Relaxed structures from a DFT study of a Si dangling bond (backed by two Si and one O) near the interface of HfO2/SiO2 on Si(001)

They can include metastable forms and reference structures, such as a clean host or a free molecule. Learned potentials proposed many of the starting structures, and made any amorphous part.

A reaction's end (H4Hf33O130Si122), relaxed in r2SCAN:
289
Lattice="10.8885 0 0 0 10.8885 0 1.0762 -0.3654 37.9438" pbc="T T T"
O 2.857 2.734 0.128
O 8.32 8.117 0.181
Si 9.464 9.273 0.247
Si 4.036 3.859 0.272
Si 1.594 1.738 0.404
Si 2.006 7.051 0.359
Si 4.104 9.39 0.4
Si 7.203 6.975 0.481
Si 7.514 1.803 0.551
Si 9.184 3.584 0.588
Si 0.245 8.151 1.526
Si 2.829 0.055 1.598
Si 5.678 2.784 1.638
Si 8.487 0.025 1.698
Si 3.032 5.469 1.704
Si 5.634 8.199 1.726
Si 0.103 2.77 1.839
Si 8.31 5.388 1.782
Si 4.274 1.381 2.961
Si 9.787 6.798 2.982
Si 1.532 9.534 2.984
Si 7.036 9.578 3.029
Si 6.929 4.106 3.146
Si 1.562 4.165 3.053
Si 4.344 6.808 3.114
Si 9.785 1.299 3.179
Si 5.632 0.03 4.371
Si 2.93 2.746 4.357
Si 8.351 2.709 4.429
Si 0.215 5.494 4.427
Si 2.914 8.192 4.374
Si 8.406 8.171 4.352
Si 5.647 5.471 4.52
Si 0.258 10.841 4.479
Si 1.607 1.383 5.769
Si 6.984 1.364 5.773
Si 4.251 4.085 5.788
Si 9.733 4.096 5.765
Si 1.568 6.848 5.771
Si 7.06 6.841 5.789
Si 4.287 9.546 5.752
Si 9.736 9.501 5.782
Si 2.952 0.032 7.138
Si 8.366 -0.003 7.107
Si 0.214 2.732 7.123
Si 5.636 2.733 7.126
Si 2.909 5.473 7.124
Si 5.666 8.192 7.127
Si 8.39 5.455 7.153
Si 0.204 8.163 7.152
Si 4.313 1.383 8.514
Si 9.721 1.362 8.472
Si 1.561 4.119 8.487
Si 6.993 4.087 8.489
Si 4.298 6.807 8.48
Si 9.74 6.812 8.53
Si 1.568 9.549 8.473
Si 7.031 9.546 8.499
Si 11.061 -0.019 9.832
Si 8.344 2.712 9.839
Si 2.953 2.784 9.833
Si 2.956 8.207 9.815
Si 5.693 0.028 9.858
Si 5.642 5.442 9.865
Si 11.095 5.449 9.879
Si 8.365 8.176 9.882
Si 1.576 1.378 11.084
Si 9.675 4.088 11.192
Si 6.989 6.806 11.228
Si 1.576 6.876 11.169
Si 4.36 9.531 11.187
Si 7.02 1.365 11.279
Si 4.296 4.103 11.283
Si 9.704 9.54 11.273
Si 2.971 0.066 12.408
Si 11.047 2.638 12.429
Si 8.36 5.471 12.589
Si 2.945 5.577 12.552
Si 5.678 8.172 12.624
Si 11.101 8.168 12.587
Si 8.319 -0.036 12.688
Si 5.682 2.736 12.668
Si 1.222 4.363 13.548
Si 1.678 9.59 13.755
Si 4.38 1.201 13.927
Si 9.764 1.324 13.932
Si 7.031 4.116 14.031
Si 9.829 6.73 13.958
Si 4.248 6.909 14.045
H 2.461 3.365 14.064
Si 7.044 9.434 14.143
Si 0.545 0.174 15.144
Si 2.802 2.34 15.166
Si 8.74 2.977 15.213
Si 3.286 8.75 15.234
Si 11.021 5.249 15.347
Si 5.861 5.757 15.302
Si 5.156 10.312 15.263
Si 8.298 7.798 15.432
O 1.515 1.452 15.533
O 9.83 4.085 15.723
O 7.074 6.756 15.743
O 3.061 3.316 16.412
O 8.172 2.177 16.527
H 5.413 -0.089 16.649
O 11.235 10.28 16.575
O 5.118 5.412 16.715
O 2.504 8.653 16.704
O 8.925 8.077 16.94
Si 1.296 9.364 17.547
O 6.483 3.563 17.896
Si 7.861 2.719 18.02
Si 2.593 3.387 17.973
O 10.04 5.909 18.02
O 1.073 3.967 18.102
Si 5.321 4.662 18.123
Si 9.795 7.504 18.192
O 11.225 8.26 18.233
O 9.228 3.463 18.525
O 2.692 1.89 18.554
O 3.832 4.217 18.633
Si 10.504 4.489 18.666
O 1.977 10.261 18.711
O 7.432 1.514 18.983
O 5.944 5.589 19.296
Si 2.08 0.766 19.532
O 9.007 7.751 19.623
O 0.582 1.296 19.896
O 6.671 10.079 19.987
O 10.736 4.739 20.236
Si 7.539 0.551 20.261
O 9.139 0.271 20.426
Si 6.385 5.199 20.809
O 2.949 0.6 20.878
Si 10.397 1.046 21.054
O 7.829 4.541 21.08
Si 9.198 8 21.218
Hf 5.999 8.811 21.318
O 5.282 4.165 21.437
O 6.38 6.672 21.513
O 10.366 8.963 21.585
O 7.094 1.21 21.66
O 3.253 5.768 21.665
Hf 9.714 4.473 21.836
O 10.03 2.425 21.902
O 4.145 8.243 21.881
O 9.321 6.59 22.075
O 7.859 8.579 22.052
O 2.85 3.154 22.172
Si 3.888 4.376 22.196
O 1.548 7.705 22.152
O 11.048 0.29 22.335
Si 3.012 7.196 22.37
O 5.391 10.29 22.581
Hf 3.151 1.046 22.795
Hf 0.691 9.243 23.123
O 11.29 4.825 23.15
Hf 7.583 6.65 23.332
O 2.583 9.966 23.288
Hf 6.579 0.859 23.543
O 4.905 1.971 23.586
O 1.589 1.824 23.736
O 6.469 5.022 23.819
O 3.839 4.612 23.853
Hf 10.434 1.55 23.957
O 8.408 1.997 24.011
O 8.858 4.878 23.952
O 3.345 7.219 24.046
O 5.879 7.63 24.038
Hf 4.436 9.205 24.127
Hf 1.844 3.839 24.176
Hf 10.429 6.043 24.736
O 11.461 7.838 24.66
O 10.631 10.611 24.732
O 8.729 7.465 24.788
O 6.218 10.157 24.896
Hf 7.502 3.619 25.013
Hf 5.039 5.937 24.983
O 3.715 0.349 25.055
O 10.997 3.083 25.259
O 1.378 5.49 25.47
O 6.58 1.682 25.551
Hf 4.541 2.211 25.724
O 2.715 3.021 25.901
O 5.586 4.023 25.929
Hf 2.155 7.328 26.009
O 3.713 8.784 26.03
O 6.697 6.283 26.323
O 3.759 6.035 26.507
O 8.599 9.78 26.523
O 9.786 6.004 26.609
Hf 6.816 -0.235 26.761
O 1.452 0.785 26.846
Hf 8.295 7.597 26.783
Hf 10.518 10.431 26.788
O 7.993 3.768 26.906
O 1.277 9.13 26.867
Hf 3.016 10.485 26.903
O 9.92 1.462 27.033
Hf 0.934 2.724 27.157
O 4.687 0.899 27.352
O 6.491 8.825 27.558
Hf 6.506 4.926 27.891
O 9.97 7.954 28.019
O 1.942 6.914 28.069
O 7.262 1.142 28.194
O 10.386 3.923 28.202
O 2.236 3.8 28.318
Hf 8.872 2.505 28.377
O 4.901 3.676 28.45
Hf 3.375 5.48 28.491
O 8.019 6.183 28.548
Hf 9.951 5.864 28.75
O 5.22 6.397 28.847
O 2.768 9.731 28.864
O 10.616 10.343 28.871
Hf 0.831 8.522 28.974
Hf 5.593 1.889 29.204
O 0.92 1.876 29.344
O 7.294 3.48 29.402
Hf 5.759 8.338 29.388
O 5.404 10.495 29.659
O 3.722 1.517 29.895
O 11.065 6.946 30.111
Hf 2.35 2.979 30.199
O 9.274 1.891 30.272
O 2.9 5.122 30.378
O 7.374 8.213 30.367
Hf 3.599 10.373 30.519
Hf 10.894 0.499 30.582
O 9.531 4.676 30.737
O 4.397 8.481 30.887
O 0.917 9.371 30.882
O 5.845 2.511 31.236
Hf 7.922 3.255 31.393
O 1.937 0.868 31.601
O 1.048 3.698 31.65
Si 7.704 8.412 31.936
Si 10.57 4.514 31.955
O 3.496 3.39 32.068
O 7.065 4.937 32.071
Hf 11.158 7.878 32.135
O 9.165 7.851 32.197
O 9.874 0.099 32.272
O 2.388 7.222 32.254
O 7.455 9.96 32.308
Si 4.824 2.607 32.51
Hf 2.508 5.194 32.456
O 7.802 1.715 32.624
O 11.229 5.825 32.619
O 3.2 9.846 32.696
O 6.494 7.599 32.754
Si 8.401 0.255 32.917
O 4.251 1.124 32.88
O 4.716 5.953 32.94
Si 2.737 0.484 32.99
Hf 4.048 7.962 32.955
O 9.751 3.602 33.059
Si 6.366 5.946 33.088
O 5.434 3.322 33.843
O 11.187 8.728 33.925
O 1.914 0.786 34.31
O 2.427 5.206 34.417
O 8.254 0.074 34.54
O 7.175 5.842 34.502
Si 9.972 3.447 34.721
O 3.403 7.625 34.811
O 11.497 2.891 35.062
O 8.775 2.52 35.249
O 9.246 7.474 35.234
O 3.476 2.546 35.322
O 9.628 4.922 35.273
Si 1.945 1.964 35.436
Si 5.104 2.803 35.37
Si 2.43 6.46 35.435
Si 10.743 8.145 35.355
O 6.188 1.574 35.516
Si 8.475 6.067 35.465
Si 7.801 1.249 35.551
O 11.811 6.987 35.724
O 5.432 3.812 36.611
O 10.797 9.23 36.594
O 1.854 1.275 36.9
O 2.859 5.892 36.898
O 7.855 5.999 36.966
O 8.15 0.788 37.05
H 5.831 9.596 37.133
H 10.746 3.645 37.204
O 4.098 7.89 37.865

A reaction's end (H4Hf33O130Si122), relaxed in r2SCAN:
289
Lattice="10.8885 0 0 0 10.8885 0 1.0762 -0.3654 37.9438" pbc="T T T"
O 2.862 2.731 0.126
O 8.327 8.112 0.18
Si 9.47 9.269 0.245
Si 4.042 3.856 0.27
Si 1.6 1.734 0.402
Si 2.015 7.048 0.357
Si 4.114 9.387 0.395
Si 7.521 1.798 0.549
Si 7.208 6.971 0.48
Si 9.192 3.578 0.584
Si 0.254 8.148 1.52
Si 2.836 0.05 1.592
Si 5.685 2.781 1.633
Si 8.494 0.021 1.696
Si 3.039 5.465 1.703
Si 5.642 8.197 1.725
Si 0.11 2.766 1.838
Si 8.318 5.384 1.776
Si 4.281 1.377 2.954
Si 9.797 6.793 2.973
Si 1.54 9.53 2.978
Si 7.044 9.574 3.028
Si 6.937 4.102 3.14
Si 1.571 4.16 3.053
Si 4.353 6.805 3.112
Si 9.793 1.295 3.178
Si 8.418 8.165 4.344
Si 5.638 0.028 4.365
Si 2.94 2.738 4.354
Si 8.358 2.706 4.425
Si 0.223 5.49 4.421
Si 2.921 8.189 4.369
Si 5.657 5.466 4.515
Si 0.268 10.836 4.474
Si 4.295 9.543 5.746
Si 1.619 1.372 5.767
Si 6.988 1.364 5.767
Si 4.26 4.08 5.782
Si 9.744 4.091 5.759
Si 1.574 6.846 5.765
Si 7.077 6.834 5.78
Si 9.745 9.496 5.776
Si 2.961 0.02 7.144
Si 8.37 -0.006 7.094
Si 0.226 2.725 7.112
Si 5.643 2.731 7.125
Si 8.404 5.448 7.15
Si 2.916 5.469 7.114
Si 0.213 8.16 7.149
Si 5.683 8.19 7.108
Si 4.321 1.381 8.514
Si 9.727 1.356 8.454
Si 1.572 4.109 8.476
Si 7.006 4.083 8.488
Si 4.317 6.806 8.453
Si 9.754 6.807 8.527
Si 1.577 9.533 8.483
Si 7.037 9.544 8.487
Si 11.06 -0.018 9.821
Si 8.358 2.699 9.831
Si 2.958 2.781 9.833
Si 5.646 5.446 9.85
Si 2.987 8.184 9.807
Si 5.705 0.023 9.853
Si 11.112 5.439 9.87
Si 8.37 8.174 9.867
Si 1.557 1.386 11.075
Si 9.692 4.077 11.178
Si 1.649 6.811 11.159
Si 6.975 6.829 11.214
Si 4.356 9.543 11.183
Si 7.039 1.35 11.275
Si 4.321 4.103 11.272
Si 9.708 9.53 11.26
Si 2.963 0.085 12.391
Si 11.077 2.684 12.443
Si 8.307 5.441 12.543
Si 11.182 8.172 12.494
Si 5.683 2.717 12.642
Si 2.965 5.505 12.611
Si 5.66 8.185 12.629
Si 8.344 -0.033 12.704
Si 1.468 4.121 13.749
Si 10.065 6.49 13.67
Si 1.673 9.6 13.742
Si 4.251 1.339 13.915
Si 9.793 1.344 13.922
Si 7.02 4.092 14.022
Si 4.25 6.921 14.054
Si 6.92 9.551 14.149
H 9.261 7.707 14.62
Si 2.599 2.56 15.043
Si 0.558 0.195 15.149
Si 8.745 2.975 15.205
Si 3.263 8.771 15.236
Si 11.034 5.236 15.322
Si 5.867 5.753 15.283
Si 5.032 10.447 15.252
O 1.573 1.398 15.592
Si 8.086 8.019 15.597
O 9.833 4.089 15.709
O 7.149 6.716 15.668
O 3.057 3.338 16.399
O 8.172 2.182 16.522
O 11.182 10.258 16.55
H 5.347 -0.017 16.647
O 5.166 5.455 16.724
O 2.469 8.661 16.7
O 8.821 8.142 17.044
Si 1.261 9.381 17.536
Si 2.588 3.41 17.944
O 6.471 3.557 17.892
Si 7.857 2.723 18.014
O 10.004 5.937 18.021
O 1.061 4.001 18.086
Si 5.323 4.67 18.121
Si 9.762 7.523 18.239
O 11.186 8.284 18.237
O 9.217 3.482 18.514
O 2.679 1.93 18.572
O 3.826 4.247 18.614
Si 10.492 4.51 18.656
O 1.943 10.292 18.687
O 7.442 1.513 18.979
O 5.955 5.588 19.299
Si 2.062 0.791 19.521
O 8.986 7.753 19.669
O 11.451 1.315 19.894
O 6.672 10.078 19.993
O 10.719 4.759 20.228
Si 7.534 0.557 20.264
O 9.132 0.274 20.445
Si 6.385 5.202 20.815
O 2.928 0.602 20.868
Si 10.392 1.055 21.06
O 7.828 4.546 21.092
Si 9.188 8.009 21.26
Hf 5.996 8.813 21.327
O 5.277 4.172 21.438
O 6.383 6.675 21.518
O 10.357 8.975 21.607
O 7.077 1.22 21.656
O 3.244 5.772 21.667
Hf 9.715 4.48 21.837
O 10.026 2.434 21.909
O 4.143 8.242 21.883
O 9.321 6.596 22.106
O 7.848 8.587 22.086
O 2.845 3.156 22.168
Si 3.881 4.38 22.194
O 1.543 7.714 22.154
O 11.053 0.301 22.337
Si 3.006 7.199 22.373
O 5.383 10.293 22.583
Hf 3.144 1.049 22.782
Hf 0.692 9.252 23.134
O 11.288 4.828 23.152
Hf 7.574 6.647 23.349
O 2.585 9.971 23.289
Hf 6.574 0.86 23.543
O 4.897 1.969 23.587
O 1.591 1.826 23.741
O 6.462 5.016 23.824
O 3.834 4.613 23.852
Hf 10.433 1.553 23.962
O 8.405 1.991 24.014
O 8.854 4.874 23.962
O 3.339 7.221 24.049
O 5.87 7.627 24.047
Hf 4.431 9.208 24.135
Hf 1.842 3.84 24.179
Hf 10.424 6.046 24.738
O 11.458 7.842 24.665
O 10.632 10.614 24.735
O 8.725 7.465 24.798
O 6.218 10.156 24.895
Hf 7.497 3.616 25.017
Hf 5.032 5.933 24.989
O 3.715 0.343 25.065
O 10.995 3.083 25.262
O 1.373 5.491 25.472
O 6.574 1.68 25.551
Hf 4.535 2.208 25.724
O 2.712 3.023 25.904
O 5.581 4.02 25.935
Hf 2.15 7.327 26.014
O 3.71 8.781 26.036
O 6.695 6.28 26.325
O 3.752 6.032 26.511
O 8.599 9.78 26.526
O 9.786 6.004 26.614
Hf 6.815 -0.236 26.76
Hf 8.292 7.596 26.791
Hf 10.517 10.431 26.791
O 1.451 0.785 26.851
O 7.99 3.765 26.909
O 1.274 9.129 26.872
Hf 3.015 10.483 26.91
O 9.919 1.462 27.034
Hf 0.933 2.724 27.16
O 4.685 0.901 27.357
O 6.489 8.824 27.558
Hf 6.503 4.923 27.894
O 9.966 7.953 28.026
O 1.939 6.913 28.074
O 7.261 1.14 28.194
O 10.384 3.921 28.204
O 2.234 3.799 28.322
Hf 8.871 2.503 28.38
O 4.898 3.677 28.458
Hf 3.373 5.479 28.496
O 8.016 6.179 28.551
Hf 9.949 5.861 28.753
O 5.218 6.397 28.848
O 2.765 9.728 28.87
O 10.614 10.342 28.874
Hf 0.828 8.519 28.979
Hf 5.591 1.887 29.205
O 0.918 1.874 29.348
O 7.292 3.477 29.405
Hf 5.758 8.336 29.389
O 5.403 10.492 29.661
O 3.721 1.514 29.898
O 11.064 6.942 30.114
Hf 2.35 2.977 30.201
O 9.272 1.888 30.274
O 2.899 5.119 30.382
O 7.373 8.208 30.367
Hf 3.6 10.371 30.523
Hf 10.893 0.497 30.585
O 9.53 4.672 30.739
O 4.398 8.478 30.889
O 0.912 9.368 30.885
O 5.844 2.507 31.237
Hf 7.921 3.251 31.395
O 1.936 0.864 31.604
O 1.047 3.694 31.653
Si 7.703 8.409 31.936
Si 10.569 4.51 31.957
O 3.495 3.386 32.07
O 7.064 4.934 32.071
Hf 11.157 7.873 32.137
O 9.164 7.848 32.199
O 9.873 0.098 32.275
O 2.387 7.217 32.256
O 7.453 9.957 32.306
Si 4.824 2.602 32.511
Hf 2.507 5.19 32.459
O 7.8 1.712 32.626
O 11.227 5.82 32.622
O 3.2 9.841 32.697
O 6.493 7.595 32.755
Si 8.399 0.251 32.918
O 4.251 1.119 32.88
O 4.716 5.948 32.942
Si 2.736 0.479 32.992
Hf 4.048 7.957 32.956
O 9.75 3.597 33.06
Si 6.366 5.942 33.09
O 5.436 3.316 33.843
O 11.189 8.724 33.926
O 1.915 0.781 34.312
O 2.428 5.202 34.42
O 8.252 0.067 34.541
O 7.177 5.838 34.502
Si 9.972 3.442 34.722
O 3.405 7.622 34.813
O 11.498 2.887 35.061
O 9.249 7.47 35.234
O 3.478 2.543 35.321
O 8.777 2.513 35.251
O 9.629 4.916 35.275
Si 1.947 1.961 35.436
Si 5.105 2.799 35.37
Si 2.432 6.457 35.437
Si 10.746 8.141 35.356
O 6.189 1.57 35.519
Si 8.476 6.063 35.465
Si 7.802 1.243 35.553
O 11.813 6.984 35.727
O 5.435 3.809 36.609
O 10.8 9.229 36.593
O 1.856 1.273 36.901
O 2.864 5.887 36.899
O 7.856 5.997 36.966
O 8.153 0.779 37.05
H 5.841 9.593 37.129
H 10.756 3.637 37.2
O 4.111 7.884 37.862

A reaction's end (H4Hf33O130Si122), relaxed in r2SCAN:
289
Lattice="10.8885 0 0 0 10.8885 0 1.0762 -0.3654 37.9438" pbc="T T T"
O 2.863 2.743 0.128
O 8.326 8.125 0.18
Si 9.471 9.28 0.241
Si 4.044 3.867 0.267
Si 1.601 1.745 0.402
Si 2.014 7.059 0.357
Si 4.114 9.398 0.395
Si 7.522 1.81 0.549
Si 7.209 6.983 0.476
Si 9.194 3.591 0.583
Si 0.253 8.162 1.52
Si 2.839 0.064 1.592
Si 5.687 2.795 1.633
Si 8.498 0.033 1.695
Si 3.042 5.476 1.702
Si 5.644 8.209 1.723
Si 0.112 2.779 1.836
Si 8.319 5.397 1.775
Si 4.284 1.392 2.955
Si 9.794 6.809 2.973
Si 1.542 9.545 2.978
Si 7.046 9.588 3.026
Si 6.939 4.118 3.14
Si 1.573 4.171 3.051
Si 4.354 6.818 3.11
Si 9.796 1.309 3.176
Si 8.416 8.181 4.348
Si 5.642 0.043 4.363
Si 8.361 2.721 4.423
Si 2.942 2.753 4.357
Si 0.224 5.506 4.414
Si 2.924 8.205 4.366
Si 0.272 -0.036 4.474
Si 5.658 5.482 4.516
Si 4.298 9.559 5.745
Si 1.622 1.387 5.772
Si 6.992 1.379 5.764
Si 4.263 4.096 5.785
Si 9.746 4.11 5.755
Si 1.576 6.86 5.757
Si 7.07 6.852 5.787
Si 9.748 9.513 5.774
Si 2.969 0.035 7.146
Si 8.377 0.014 7.091
Si 5.648 2.745 7.125
Si 0.232 2.751 7.112
Si 2.917 5.491 7.111
Si 8.402 5.463 7.148
Si 0.218 8.173 7.142
Si 5.676 8.21 7.12
Si 9.729 1.386 8.449
Si 4.328 1.397 8.518
Si 1.581 4.133 8.48
Si 7.008 4.097 8.488
Si 4.303 6.824 8.467
Si 9.755 6.824 8.518
Si 1.585 9.539 8.478
Si 7.042 9.57 8.486
Si 11.086 0.017 9.795
Si 8.362 2.719 9.839
Si 2.975 2.808 9.834
Si 5.645 5.46 9.844
Si 2.973 8.201 9.84
Si 5.715 0.044 9.862
Si 11.096 5.45 9.866
Si 8.373 8.189 9.857
Si 1.574 1.412 11.068
Si 9.702 4.083 11.189
Si 1.631 6.785 11.189
Si 6.972 6.843 11.197
Si 4.377 9.555 11.195
Si 9.691 9.6 11.22
Si 7.044 1.38 11.292
Si 4.333 4.124 11.289
Si 3.034 0.16 12.38
Si 11.094 2.686 12.448
Si 0.423 8.383 12.385
Si 8.32 5.47 12.513
Si 2.958 5.495 12.639
Si 5.685 8.19 12.638
Si 8.348 -0.011 12.713
Si 5.716 2.763 12.68
H 10.485 7.782 13.636
Si 1.765 9.695 13.749
Si 1.469 4.101 13.773
Si 9.806 1.358 13.934
Si 4.313 1.356 13.958
Si 4.248 6.918 14.047
Si 7.065 4.157 14.061
Si 9.619 6.52 14.127
Si 7.031 9.479 14.151
Si 2.619 2.557 15.067
Si 0.569 0.21 15.167
Si 8.798 3.004 15.243
Si 3.32 8.78 15.235
Si 5.13 10.417 15.247
Si 5.821 5.769 15.34
Si 11.122 5.255 15.411
Si 8.196 7.819 15.512
O 1.588 1.401 15.616
O 9.919 4.055 15.796
O 6.938 6.844 15.86
O 3.056 3.332 16.427
O 8.168 2.196 16.523
O 11.207 10.237 16.543
H 5.414 -0.044 16.647
O 5.075 5.352 16.723
O 2.507 8.672 16.683
O 8.897 8.094 16.976
Si 1.283 9.353 17.53
O 6.457 3.529 17.924
Si 7.847 2.703 18.027
Si 2.577 3.373 17.972
O 9.999 5.899 18.032
O 1.049 3.948 18.112
Si 5.291 4.626 18.142
Si 9.787 7.495 18.209
O 11.224 8.237 18.217
O 9.204 3.451 18.549
O 2.675 1.881 18.566
O 3.808 4.196 18.67
Si 10.484 4.477 18.668
O 1.948 10.252 18.7
O 7.439 1.47 18.963
O 5.931 5.571 19.296
Si 2.058 0.754 19.527
O 9.008 7.752 19.64
O 11.446 1.278 19.892
O 6.661 10.057 19.991
O 10.721 4.739 20.238
Si 7.526 0.532 20.261
O 9.123 0.251 20.451
Si 6.374 5.187 20.81
O 2.922 0.578 20.877
Si 10.385 1.032 21.06
O 7.818 4.532 21.089
Si 9.19 7.993 21.235
Hf 5.987 8.794 21.323
O 5.273 4.154 21.442
O 6.37 6.66 21.513
O 7.067 1.206 21.648
O 10.354 8.959 21.606
O 3.24 5.757 21.669
Hf 9.705 4.463 21.836
O 10.021 2.415 21.906
O 4.133 8.231 21.887
O 9.314 6.58 22.086
O 7.847 8.567 22.064
O 2.838 3.142 22.171
Si 3.876 4.364 22.195
O 1.536 7.695 22.161
O 11.047 0.285 22.34
Si 3 7.184 22.376
O 5.38 10.278 22.581
Hf 3.137 1.034 22.788
Hf 0.684 9.237 23.134
O 11.28 4.814 23.153
Hf 7.573 6.636 23.336
O 2.577 9.956 23.295
Hf 6.568 0.85 23.536
O 4.892 1.958 23.583
O 1.583 1.814 23.743
O 6.459 5.008 23.823
O 3.83 4.598 23.854
Hf 10.427 1.542 23.959
O 8.399 1.983 24.009
O 8.849 4.866 23.958
O 5.869 7.616 24.04
O 3.335 7.206 24.052
Hf 4.428 9.195 24.13
Hf 1.835 3.829 24.178
Hf 10.42 6.034 24.736
O 11.452 7.83 24.669
O 10.624 10.603 24.736
O 8.719 7.454 24.79
O 6.212 10.148 24.893
Hf 7.493 3.607 25.014
Hf 5.029 5.924 24.985
O 3.708 0.337 25.062
O 10.988 3.073 25.262
O 6.57 1.672 25.547
O 1.369 5.481 25.472
Hf 4.531 2.201 25.719
O 2.706 3.013 25.905
O 5.578 4.012 25.935
Hf 2.147 7.318 26.013
O 3.706 8.773 26.034
O 6.688 6.275 26.325
O 3.75 6.023 26.511
O 8.593 9.772 26.523
O 9.778 5.996 26.611
Hf 6.81 -0.242 26.756
Hf 8.288 7.588 26.784
Hf 10.512 10.421 26.791
O 1.445 0.777 26.852
O 7.985 3.759 26.907
O 1.272 9.122 26.87
Hf 3.011 10.476 26.905
O 9.914 1.453 27.036
Hf 0.929 2.716 27.159
O 4.679 0.896 27.355
O 6.484 8.82 27.557
Hf 6.499 4.918 27.892
O 9.964 7.948 28.019
O 1.935 6.905 28.073
O 7.255 1.135 28.192
O 10.379 3.915 28.204
O 2.229 3.794 28.322
Hf 8.866 2.497 28.377
O 4.893 3.674 28.46
Hf 3.37 5.473 28.494
O 8.013 6.175 28.55
Hf 9.945 5.857 28.749
O 5.214 6.393 28.849
O 2.763 9.721 28.867
O 10.609 10.335 28.875
Hf 0.825 8.514 28.975
Hf 5.586 1.882 29.202
O 0.915 1.869 29.349
O 7.288 3.472 29.403
Hf 5.756 8.332 29.387
O 5.398 10.489 29.66
O 3.717 1.51 29.899
O 11.058 6.94 30.113
Hf 2.346 2.973 30.201
O 9.267 1.883 30.273
O 2.895 5.116 30.382
O 7.372 8.211 30.366
Hf 3.594 10.366 30.52
Hf 10.889 0.493 30.584
O 9.528 4.668 30.739
O 4.394 8.475 30.889
O 0.915 9.365 30.884
O 5.842 2.503 31.236
Hf 7.918 3.247 31.391
O 1.934 0.861 31.605
O 1.045 3.691 31.655
Si 7.702 8.409 31.935
Si 10.567 4.508 31.956
O 3.493 3.383 32.071
O 7.062 4.931 32.071
Hf 11.155 7.87 32.133
O 9.163 7.848 32.199
O 9.871 0.095 32.276
O 2.386 7.215 32.256
O 7.452 9.956 32.311
Si 4.822 2.6 32.51
Hf 2.504 5.187 32.458
O 7.799 1.712 32.628
O 11.226 5.818 32.621
O 3.199 9.84 32.698
O 6.492 7.594 32.753
Si 8.398 0.251 32.919
O 4.25 1.118 32.885
O 4.715 5.946 32.943
Si 2.735 0.478 32.992
Hf 4.047 7.956 32.953
O 9.749 3.597 33.062
Si 6.365 5.941 33.088
O 5.435 3.317 33.841
O 11.191 8.724 33.922
O 1.915 0.782 34.314
O 2.425 5.204 34.421
O 8.252 0.07 34.544
O 7.178 5.839 34.501
Si 9.972 3.445 34.721
O 3.405 7.625 34.812
O 11.498 2.889 35.063
O 9.249 7.473 35.233
O 3.478 2.546 35.323
O 8.777 2.518 35.254
O 9.629 4.92 35.276
Si 1.947 1.964 35.435
Si 5.105 2.803 35.368
Si 2.432 6.461 35.436
Si 10.747 8.145 35.352
O 6.189 1.574 35.522
Si 8.477 6.067 35.463
Si 7.802 1.248 35.554
O 11.813 6.988 35.73
O 5.436 3.816 36.606
O 10.8 9.236 36.588
O 1.857 1.278 36.902
O 2.864 5.895 36.9
O 7.857 6.005 36.965
O 8.153 0.787 37.054
H 5.84 9.603 37.128
H 10.758 3.651 37.2
O 4.108 7.896 37.865
